Relaxed surfaces of GaSbO4 (P-421m)

Miller indices refer to the conventional cell with roughly a = 4.6 Å, c = 6.2 Å. A slab's termination, or an adsorbate's site, needn't be the most stable one. Unless it was free, the lattice is the bulk crystal's, which may come from another functional.

A (110) slab (8 Ga, 32 O and 8 Sb atoms), relaxed in r2SCAN+rVV10:
48
Lattice="6.1575 0 0 0 6.5647 0 0 0 26.7106" pbc="T T F"
O 0.767 4.924 7.13
O 3.819 4.924 7.193
Ga 5.398 4.924 8.219
Sb 2.267 4.924 8.305
O 2.307 0.439 8.368
O 5.384 0.404 8.383
O 2.307 2.844 8.368
O 5.384 2.878 8.383
Sb 3.881 1.641 8.619
Ga 0.733 1.641 8.693
O 0.811 4.924 9.689
O 3.808 4.924 9.701
O 3.825 1.641 10.547
O 0.787 1.641 10.551
Ga 0.735 4.924 11.607
Sb 3.906 4.924 11.645
O 2.337 3.641 11.746
O 5.383 3.624 11.709
O 2.337 6.206 11.746
O 5.383 6.223 11.709
Sb 2.268 1.641 11.849
Ga 5.434 1.641 11.853
O 3.853 1.641 13.043
O 0.776 1.641 13.092
O 0.776 4.924 13.619
O 3.853 4.924 13.668
Sb 2.268 4.924 14.861
Ga 5.434 4.924 14.858
O 5.383 0.342 15.001
O 2.337 0.359 14.965
O 2.337 2.923 14.965
O 5.383 2.94 15.001
Ga 0.735 1.641 15.103
Sb 3.906 1.641 15.066
O 0.787 4.924 16.159
O 3.825 4.924 16.164
O 0.811 1.641 17.021
O 3.808 1.641 17.009
Ga 0.733 4.924 18.018
Sb 3.881 4.924 18.091
O 2.307 3.721 18.343
O 5.384 3.686 18.328
O 2.307 6.126 18.343
O 5.384 6.161 18.328
Sb 2.267 1.641 18.406
Ga 5.398 1.641 18.492
O 3.819 1.641 19.518
O 0.767 1.641 19.581

A (100) slab (6 Ga, 24 O and 6 Sb atoms), relaxed in r2SCAN+rVV10:
36
Lattice="4.6419 0 0 0 6.1575 0 0 0 27.7117" pbc="T T F"
O 3.911 0.766 7.162
O 4.001 3.817 7.174
Sb 4.563 2.267 8.169
Ga 4.459 5.398 8.15
O 0.987 0.79 8.989
O 0.987 3.825 8.998
O 3.226 2.326 9.604
O 3.226 5.38 9.583
Ga 2.278 0.735 10.45
Sb 2.289 3.895 10.459
O 1.398 2.324 11.334
O 1.378 5.383 11.349
O 3.701 0.78 11.821
O 3.722 3.831 11.844
Sb 4.606 2.258 12.723
Ga 4.608 5.431 12.721
O 0.869 0.78 13.628
O 0.851 3.83 13.601
O 3.172 2.328 14.11
O 3.19 5.378 14.084
Ga 2.287 0.727 14.991
Sb 2.285 3.9 14.989
O 1.401 2.327 15.868
O 1.38 5.378 15.891
O 3.699 0.775 16.362
O 3.719 3.834 16.377
Sb 4.61 2.262 17.252
Ga 4.599 5.423 17.262
O 0.905 0.777 18.129
O 0.905 3.832 18.108
O 3.308 2.332 18.714
O 3.308 5.367 18.722
Sb 2.243 3.891 19.543
Ga 2.138 0.759 19.561
O 1.68 2.341 20.538
O 1.59 5.392 20.55

A (101) slab (6 Ga, 24 O and 6 Sb atoms), relaxed in r2SCAN+rVV10:
36
Lattice="4.6419 0 0 0 7.7112 0 0 0 24.9171" pbc="T T F"
O 0.959 1.222 7.229
O 3.992 4.367 7.533
Ga 0.054 2.673 7.886
O 1.424 6.24 8.064
Sb 2.081 0.271 8.495
O 3.185 1.9 8.665
Sb 0.019 5.288 9.093
O 0.985 3.544 9.264
O 3.716 7.083 9.285
O 1.338 0.937 10.131
Ga 2.352 2.682 10.281
O 3.223 4.515 10.341
O 0.849 6.021 10.809
Ga 4.593 0.091 11.15
O 3.729 1.875 11.357
O 1.47 3.413 11.898
Sb 2.311 5.23 11.957
O 3.166 6.986 12.108
O 0.845 0.779 12.809
Sb 4.632 2.535 12.96
O 3.791 4.352 13.019
O 1.408 5.89 13.561
Ga 2.272 7.674 13.767
O 3.17 1.744 14.108
O 0.902 3.25 14.576
Ga 0.031 5.083 14.636
O 3.659 6.828 14.786
O 1.395 0.682 15.632
O 3.306 4.221 15.653
Sb 2.34 2.477 15.824
O 0.864 5.865 16.252
Sb 4.402 7.493 16.422
O 3.745 1.525 16.853
Ga 2.375 5.092 17.031
O 1.671 3.398 17.384
O 3.28 6.543 17.688

A (110) slab (12 Ga, 48 O and 12 Sb atoms), relaxed in r2SCAN+rVV10 with the first 24 atoms held:
72
Lattice="6.1575 0 0 0 6.5647 0 0 0 33.2753" pbc="T T F"
O 0.773 4.924 13.705
O 3.837 4.924 13.736
O 5.385 0.349 14.996
O 2.321 0.38 14.996
Ga 0.732 1.641 14.996
Sb 3.899 1.641 14.996
O 2.321 2.902 14.996
O 5.385 2.933 14.996
Sb 2.259 4.924 14.996
Ga 5.426 4.924 14.996
O 0.773 4.924 16.288
O 3.837 4.924 16.257
O 0.773 1.641 16.987
O 3.837 1.641 17.018
Sb 2.259 1.641 18.279
Ga 5.426 1.641 18.279
O 5.385 3.632 18.279
O 2.321 3.663 18.279
Ga 0.732 4.924 18.279
Sb 3.899 4.924 18.279
O 2.321 6.184 18.279
O 5.385 6.215 18.279
O 3.837 1.641 19.54
O 0.773 1.641 19.571
O 0.761 4.924 7.183
O 3.809 4.924 7.248
Ga 5.391 4.924 8.27
O 2.298 0.44 8.377
O 5.377 0.405 8.384
O 2.298 2.843 8.377
O 5.377 2.878 8.384
Sb 2.259 4.924 8.364
Sb 3.873 1.641 8.606
Ga 0.724 1.641 8.676
O 0.801 4.924 9.746
O 3.801 4.924 9.76
O 0.772 1.641 10.534
O 3.821 1.641 10.535
O 5.375 3.622 11.749
Ga 0.726 4.924 11.686
Sb 3.895 4.924 11.717
O 5.375 6.225 11.749
Sb 2.258 1.641 11.816
Ga 5.424 1.641 11.824
O 2.325 3.636 11.774
O 2.325 6.211 11.774
O 3.839 1.641 13.014
O 0.769 1.641 13.058
O 0.769 4.924 20.217
O 3.839 4.924 20.261
O 5.375 0.34 21.526
O 2.325 0.354 21.501
O 2.325 2.928 21.501
O 5.375 2.943 21.526
Sb 2.258 4.924 21.459
Ga 5.424 4.924 21.451
Ga 0.726 1.641 21.589
Sb 3.895 1.641 21.558
O 0.772 4.924 22.741
O 3.821 4.924 22.741
O 0.801 1.641 23.53
O 3.801 1.641 23.515
Ga 0.724 4.924 24.599
Sb 3.873 4.924 24.669
Sb 2.259 1.641 24.912
O 2.298 3.722 24.898
O 5.377 3.687 24.891
O 2.298 6.125 24.898
O 5.377 6.16 24.891
Ga 5.391 1.641 25.005
O 3.809 1.641 26.027
O 0.761 1.641 26.093
